Relaxed structures: In16PoS15Se8

A second Po atom was put on S sites at different distances from the first, in Po-doped In2S2Se. All runs used one cell of 40 atoms, in which the atoms and the lattice relaxed.

In16PoS15Se8 (Cm), relaxed in HSE06:
{"group": "Cm", "cell": {"a": 14.935, "b": 14.953, "c": 13.657, "beta": 122.04}, "sites": [["In", "2a", 0.1237, 0.5, 0.0036], ["In", "2a", 0.1279, 0, 0.0092], ["In", "2a", 0.3879, 0, 0.9967], ["In", "2a", 0.3921, 0.5, 0.0014], ["In", "4b", 0.1063, 0.2517, 0.4956], ["In", "4b", 0.1195, 0.366, 0.2484], ["In", "4b", 0.1216, 0.3809, 0.7456], ["In", "4b", 0.13, 0.1337, 0.2561], ["In", "4b", 0.1304, 0.1161, 0.751], ["In", "4b", 0.3783, 0.2578, 0.5025], ["Po", "2a", 0.2785, 0.5, 0.7545], ["S", "2a", 0.0268, 0.5, 0.79], ["S", "2a", 0.0329, 0, 0.7949], ["S", "2a", 0.268, 0, 0.7831], ["S", "4b", 0.0035, 0.3676, 0.5318], ["S", "4b", 0.0166, 0.1262, 0.5373], ["S", "4b", 0.018, 0.2473, 0.2831], ["S", "4b", 0.0219, 0.379, 0.0352], ["S", "4b", 0.0289, 0.121, 0.0432], ["S", "4b", 0.263, 0.2545, 0.2889], ["Se", "2a", 0.1805, 0.5, 0.3819], ["Se", "2a", 0.1966, 0, 0.3898], ["Se", "2a", 0.3223, 0.5, 0.1348], ["Se", "2a", 0.3266, 0, 0.1374], ["Se", "4b", 0.1865, 0.2492, 0.8833], ["Se", "4b", 0.305, 0.2588, 0.6322]]}

In16PoS15Se8 (Cm), relaxed in PBEsol:
{"group": "Cm", "cell": {"a": 14.754, "b": 14.749, "c": 13.476, "beta": 122.06}, "sites": [["In", "2a", 0.1078, 0, 0.001], ["In", "2a", 0.1113, 0.5, 0.0038], ["In", "2a", 0.3698, 0.5, 0.9901], ["In", "2a", 0.3741, 0, 0.9951], ["In", "4b", 0.1228, 0.2403, 0.4966], ["In", "4b", 0.3679, 0.3832, 0.2489], ["In", "4b", 0.3701, 0.3665, 0.7438], ["In", "4b", 0.3775, 0.1192, 0.2538], ["In", "4b", 0.382, 0.1332, 0.7515], ["In", "4b", 0.3952, 0.2461, 0.5052], ["Po", "2a", 0.2206, 0, 0.2511], ["S", "2a", 0.2295, 0.5, 0.2202], ["S", "2a", 0.4692, 0.5, 0.2072], ["S", "2a", 0.4764, 0, 0.2112], ["S", "4b", 0.0009, 0.3704, 0.4703], ["S", "4b", 0.2361, 0.2444, 0.713], ["S", "4b", 0.4711, 0.3762, 0.9596], ["S", "4b", 0.4781, 0.124, 0.9673], ["S", "4b", 0.4837, 0.3765, 0.4652], ["S", "4b", 0.4874, 0.2531, 0.7205], ["Se", "2a", 0.1688, 0.5, 0.8573], ["Se", "2a", 0.1733, 0, 0.861], ["Se", "2a", 0.3002, 0.5, 0.6051], ["Se", "2a", 0.3199, 0, 0.6119], ["Se", "4b", 0.1947, 0.235, 0.3631], ["Se", "4b", 0.3107, 0.2508, 0.1111]]}

In16PoS15Se8 (Cm), relaxed in r2SCAN:
{"group": "Cm", "cell": {"a": 14.895, "b": 14.891, "c": 13.593, "beta": 122.12}, "sites": [["In", "2a", 0.1081, 0, 0.999], ["In", "2a", 0.1122, 0.5, 0.0035], ["In", "2a", 0.371, 0.5, 0.9902], ["In", "2a", 0.3755, 0, 0.9957], ["In", "4b", 0.122, 0.242, 0.4972], ["In", "4b", 0.3687, 0.3835, 0.2489], ["In", "4b", 0.3699, 0.3666, 0.7435], ["In", "4b", 0.3784, 0.1193, 0.254], ["In", "4b", 0.3809, 0.1337, 0.7516], ["In", "4b", 0.3939, 0.2479, 0.5046], ["Po", "2a", 0.2218, 0, 0.2479], ["S", "2a", 0.231, 0.5, 0.2189], ["S", "2a", 0.4675, 0.5, 0.2061], ["S", "2a", 0.4754, 0, 0.2109], ["S", "4b", 0.2366, 0.2452, 0.7125], ["S", "4b", 0.4714, 0.3777, 0.9581], ["S", "4b", 0.4788, 0.1225, 0.9665], ["S", "4b", 0.484, 0.3752, 0.4642], ["S", "4b", 0.4845, 0.2528, 0.7188], ["S", "4b", 0.4977, 0.1309, 0.4697], ["Se", "2a", 0.1714, 0.5, 0.8599], ["Se", "2a", 0.1759, 0, 0.8626], ["Se", "2a", 0.3022, 0.5, 0.6071], ["Se", "2a", 0.3184, 0, 0.6152], ["Se", "4b", 0.1942, 0.2421, 0.3655], ["Se", "4b", 0.3125, 0.2508, 0.1138]]}

In8PoS7Se4 (Cm), close pair, relaxed in HSE06:
{"group": "Cm", "cell": {"a": 15.101, "b": 15.042, "c": 13.913, "beta": 122.86}, "sites": [["In", "2a", 0.1164, 0.5, 0.0019], ["In", "2a", 0.1212, 0, 0.0105], ["In", "2a", 0.3855, 0, 0.002], ["In", "2a", 0.3892, 0.5, 0.0105], ["In", "4b", 0.1111, 0.3805, 0.7467], ["In", "4b", 0.1138, 0.2619, 0.4976], ["In", "4b", 0.1239, 0.3663, 0.2478], ["In", "4b", 0.1307, 0.1341, 0.2613], ["In", "4b", 0.1356, 0.1195, 0.7467], ["In", "4b", 0.3838, 0.2619, 0.4975], ["Po", "2a", 0.2681, 0.5, 0.7654], ["Po", "2a", 0.4972, 0.5, 0.7654], ["S", "2a", 0.0174, 0.5, 0.7894], ["S", "2a", 0.2721, 0, 0.7895], ["S", "4b", 0.004, 0.3686, 0.5336], ["S", "4b", 0.0183, 0.3797, 0.0366], ["S", "4b", 0.0237, 0.2523, 0.2869], ["S", "4b", 0.0253, 0.1197, 0.0507], ["S", "4b", 0.0297, 0.1314, 0.5336], ["S", "4b", 0.2632, 0.2523, 0.2868], ["Se", "2a", 0.19, 0.5, 0.3799], ["Se", "2a", 0.1963, 0, 0.3925], ["Se", "2a", 0.3148, 0.5, 0.1359], ["Se", "2a", 0.321, 0, 0.1359], ["Se", "4b", 0.1907, 0.25, 0.8814], ["Se", "4b", 0.3131, 0.2744, 0.6262]]}

In8PoS7Se4 (P1), middle pair, relaxed in HSE06:
40
Lattice="-7.5211 -7.528 -0.1489 -7.48 7.4883 0.0109 -0.1276 -7.631 -11.7697" pbc="T T T"
In -7.56 -6.001 -11.762
Se -11.395 -3.818 -10.46
Se -3.962 -3.813 -10.412
S -7.716 -9.623 -9.507
S -7.649 -2.162 -9.383
S -7.64 -5.761 -9.287
In -9.481 -11.377 -9.013
Po -7.652 1.371 -8.978
In -5.917 -11.347 -8.914
In -9.399 -3.948 -8.936
In -5.921 -3.935 -8.838
Se -11.445 -7.459 -7.55
Se -3.612 -7.41 -7.464
S -9.534 -3.835 -6.461
S -5.726 -3.802 -6.358
S -2.135 -3.644 -6.379
Po -13.538 -3.607 -6.039
In -11.372 -5.517 -5.91
In -3.841 -5.448 -5.894
In -11.173 -1.957 -5.941
In -3.986 -1.982 -5.942
Se -7.41 -7.679 -4.661
Se -7.393 0.195 -4.493
S -3.806 -1.853 -3.463
S -11.042 -1.783 -3.456
S -11.116 -5.786 -3.449
S -3.806 -5.67 -3.427
In -12.909 -0.112 -3.063
In -1.948 -0.161 -3.037
In -9.441 0.119 -3.007
In -5.416 0.03 -2.909
Se -7.559 -3.861 -1.735
Se -7.36 3.6 -1.584
S -1.777 -0.171 -0.568
S -13.163 -0.126 -0.611
S -5.669 -0.138 -0.455
S -9.282 -0.021 -0.536
In -7.543 -5.898 -0.22
In -7.542 -1.852 -0.2
In -7.422 5.637 -0.092

In8PoS7Se4 (P1), middle pair, relaxed in PBEsol:
40
Lattice="-7.4318 -7.4401 -0.1473 -7.3771 7.3867 0.0174 -0.1283 -7.5403 -11.6027" pbc="T T T"
In -7.437 -5.952 -11.584
Se -11.283 -3.797 -10.359
Se -3.937 -3.78 -10.329
S -7.64 -9.481 -9.354
S -7.571 -2.134 -9.222
S -7.552 -5.761 -9.113
In -9.388 -11.256 -8.9
In -5.87 -11.231 -8.765
In -9.307 -3.941 -8.817
Po -7.568 1.284 -8.777
In -5.852 -3.918 -8.703
Se -11.409 -7.342 -7.507
Se -3.485 -7.293 -7.407
S -9.385 -3.814 -6.347
S -2.09 -3.553 -6.271
S -5.711 -3.77 -6.228
Po -13.428 -3.507 -5.894
In -11.017 -1.929 -5.864
In -3.984 -1.932 -5.872
In -11.281 -5.436 -5.822
In -3.784 -5.369 -5.8
Se -7.288 -7.652 -4.645
Se -7.268 0.291 -4.492
S -10.938 -5.672 -3.369
S -3.772 -1.859 -3.398
S -10.838 -1.799 -3.381
S -3.773 -5.549 -3.335
In -1.904 -0.174 -3.006
In -12.716 -0.143 -3.002
In -9.288 0.152 -2.972
In -5.334 0.065 -2.859
Se -7.484 -3.858 -1.76
Se -7.204 3.517 -1.625
S -12.938 -0.153 -0.549
S -1.778 -0.203 -0.537
S -9.186 -0.029 -0.505
S -5.543 -0.175 -0.412
In -7.448 -5.85 -0.189
In -7.446 -1.862 -0.213
In -7.296 5.526 -0.095

In8PoS7Se4 (P1), middle pair, relaxed in r2SCAN:
40
Lattice="-7.5035 -7.5134 -0.1474 -7.4544 7.4656 0.0154 -0.1273 -7.6151 -11.6999" pbc="T T T"
In -7.533 -5.998 -11.686
Se -11.361 -3.812 -10.423
Se -3.952 -3.806 -10.382
S -7.7 -9.585 -9.439
S -7.628 -2.164 -9.311
S -7.614 -5.784 -9.207
In -9.46 -11.357 -8.964
In -5.904 -11.322 -8.86
In -9.374 -3.961 -8.882
Po -7.621 1.347 -8.896
In -5.899 -3.943 -8.783
Se -11.401 -7.443 -7.534
Se -3.613 -7.393 -7.444
S -9.483 -3.838 -6.405
S -5.736 -3.796 -6.298
S -2.122 -3.629 -6.327
Po -13.516 -3.593 -5.977
In -11.347 -5.506 -5.874
In -3.835 -5.435 -5.855
In -11.134 -1.961 -5.906
In -3.987 -1.973 -5.91
Se -7.39 -7.633 -4.659
Se -7.37 0.183 -4.494
S -11.084 -5.751 -3.407
S -3.801 -5.633 -3.384
S -3.798 -1.865 -3.428
S -10.999 -1.801 -3.416
In -1.942 -0.159 -3.022
In -12.868 -0.119 -3.041
In -9.41 0.123 -2.987
In -5.4 0.037 -2.89
Se -7.535 -3.865 -1.754
Se -7.339 3.577 -1.604
S -13.105 -0.141 -0.584
S -1.787 -0.178 -0.548
S -9.271 -0.027 -0.512
S -5.632 -0.149 -0.432
In -7.522 -5.89 -0.214
In -7.52 -1.859 -0.207
In -7.394 5.608 -0.093

In8PoS7Se4 (P1), far pair, relaxed in HSE06:
40
Lattice="-7.4992 -7.4924 -0.0039 -7.5261 7.5179 0.1492 0.1259 -7.6228 -11.7674" pbc="T T T"
Se -3.541 -3.762 -10.343
Se -11.073 -3.773 -10.237
S -7.334 -9.586 -9.27
S -7.31 -2.126 -9.335
S -7.303 -5.721 -9.24
In -5.571 -3.904 -8.873
In -5.535 -11.336 -8.818
In -9.112 -11.315 -8.7
In -9.045 -3.904 -8.744
Po -7.376 1.406 -8.745
Se -3.59 -7.385 -7.405
Se -11.388 -7.394 -7.318
S -5.43 -3.776 -6.388
S -12.919 -3.614 -6.192
S -1.851 -3.615 -6.214
Po -8.907 -3.765 -5.879
In -3.735 -1.959 -5.872
In -3.586 -5.423 -5.82
In -11.25 -5.454 -5.678
In -11.115 -1.893 -5.73
Se -7.622 -7.411 -4.513
Se -7.637 -0.027 -4.354
S -3.775 -5.642 -3.359
S -3.825 -1.84 -3.391
S -11.364 -1.73 -3.252
S -3.873 1.765 -3.207
In -5.564 -7.43 -3.038
In -5.577 -0.071 -2.882
In -2.1 -0.03 -2.922
In -9.614 0.028 -2.761
Se -7.652 -3.831 -1.502
Se -7.477 3.634 -1.539
S -1.845 -0.162 -0.473
S -5.74 -0.123 -0.407
S -13.259 -0.014 -0.422
S -9.352 -0.023 -0.303
In -7.584 -5.869 0.011
In -7.58 -1.819 0.031
In -7.497 5.667 -0.04
In -7.485 1.669 0.058

In8PoS7Se4 (P1), far pair, relaxed in PBEsol:
40
Lattice="-7.4009 -7.3931 -0.0049 -7.4328 7.4236 0.1474 0.1266 -7.5257 -11.5929" pbc="T T T"
In -7.395 -13.336 -11.553
Se -3.451 -3.739 -10.257
Se -10.878 -3.713 -10.141
S -7.181 -2.085 -9.171
S -7.213 -9.434 -9.125
S -7.183 -5.714 -9.062
In -5.455 -3.888 -8.754
In -8.963 -11.185 -8.566
In -8.902 -3.877 -8.582
In -12.863 -3.78 -8.569
Po -7.252 1.331 -8.549
Se -3.415 -7.249 -7.36
Se -11.341 -7.257 -7.256
S -5.365 -3.74 -6.273
S -12.783 -3.503 -6.098
S -1.755 -3.507 -6.087
In -3.684 -1.903 -5.8
In -3.47 -5.333 -5.721
Po -8.736 -3.736 -5.726
In -10.922 -1.839 -5.668
In -11.131 -5.348 -5.582
Se -7.565 -7.201 -4.497
Se -7.583 -0.062 -4.365
S -3.718 -5.508 -3.267
S -3.782 -1.838 -3.323
S -11.265 -1.723 -3.2
S -3.883 1.803 -3.111
In -5.519 -7.291 -3.009
In -5.546 -0.077 -2.86
In -2.102 0.015 -2.861
In -9.511 0.025 -2.711
Se -7.376 3.554 -1.575
Se -7.632 -3.825 -1.542
S -5.651 -0.163 -0.389
S -1.884 -0.199 -0.417
S -13.072 -0.012 -0.397
S -9.295 -0.034 -0.255
In -7.408 5.567 -0.051
In -7.521 -1.831 0.009
In -7.396 1.626 0.063

In8PoS7Se4 (P1), far pair, relaxed in r2SCAN:
40
Lattice="-7.4762 -7.4668 -0.0043 -7.5115 7.5007 0.1488 0.13 -7.6019 -11.6922" pbc="T T T"
In -7.438 -13.453 -11.675
Se -3.525 -3.746 -10.314
Se -11.036 -3.749 -10.199
S -7.283 -2.117 -9.266
S -7.306 -9.534 -9.2
S -7.28 -5.732 -9.16
In -5.515 -11.303 -8.77
In -5.544 -3.906 -8.823
In -9.019 -3.901 -8.681
Po -7.363 1.389 -8.66
In -9.081 -11.277 -8.649
Se -3.586 -7.354 -7.388
Se -11.351 -7.359 -7.297
S -5.414 -3.765 -6.336
S -1.813 -3.589 -6.156
S -12.91 -3.585 -6.139
In -3.553 -5.402 -5.781
Po -8.866 -3.746 -5.815
In -3.715 -1.945 -5.839
In -11.083 -1.877 -5.701
In -11.226 -5.422 -5.641
Se -7.603 -7.395 -4.514
Se -7.622 -0.006 -4.356
S -3.819 -1.847 -3.355
S -3.761 -5.6 -3.317
S -11.341 -1.734 -3.219
S -3.869 1.787 -3.164
In -5.549 -7.401 -3.023
In -5.568 -0.064 -2.866
In -2.097 -0.021 -2.903
In -9.593 0.036 -2.742
Se -7.465 3.617 -1.561
Se -7.63 -3.826 -1.524
S -1.864 -0.17 -0.45
S -5.71 -0.126 -0.388
S -13.211 -0.009 -0.403
S -9.353 -0.024 -0.279
In -7.567 -1.817 0.022
In -7.484 5.646 -0.049
In -7.471 1.663 0.058

In2S2Se (Cm), relaxed in HSE06:
{"group": "Cm", "cell": {"a": 14.863, "b": 14.866, "c": 13.672, "beta": 122.91}, "sites": [["In", "2a", 0.1162, 0.5, 0], ["In", "2a", 0.1163, 0, 0], ["In", "2a", 0.3835, 0, 0.0001], ["In", "2a", 0.3836, 0.5, 0.0002], ["In", "4b", 0.1166, 0.2499, 0.5002], ["In", "4b", 0.1249, 0.1164, 0.75], ["In", "4b", 0.125, 0.3836, 0.75], ["In", "4b", 0.1251, 0.3663, 0.2501], ["In", "4b", 0.1252, 0.1336, 0.2501], ["In", "4b", 0.3838, 0.2499, 0.4999], ["S", "2a", 0.0204, 0, 0.7847], ["S", "2a", 0.0204, 0.5, 0.7847], ["S", "2a", 0.2641, 0, 0.7849], ["S", "2a", 0.2643, 0.5, 0.785], ["S", "4b", 0.0173, 0.1218, 0.0349], ["S", "4b", 0.0173, 0.3782, 0.0349], ["S", "4b", 0.0175, 0.1281, 0.5348], ["S", "4b", 0.0176, 0.3718, 0.5348], ["S", "4b", 0.0207, 0.2499, 0.285], ["S", "4b", 0.2644, 0.25, 0.2847], ["Se", "2a", 0.1929, 0.5, 0.3858], ["Se", "2a", 0.1932, 0, 0.3859], ["Se", "2a", 0.3177, 0.5, 0.1359], ["Se", "2a", 0.3177, 0, 0.1359], ["Se", "4b", 0.1928, 0.25, 0.8858], ["Se", "4b", 0.3181, 0.2498, 0.6359]]}
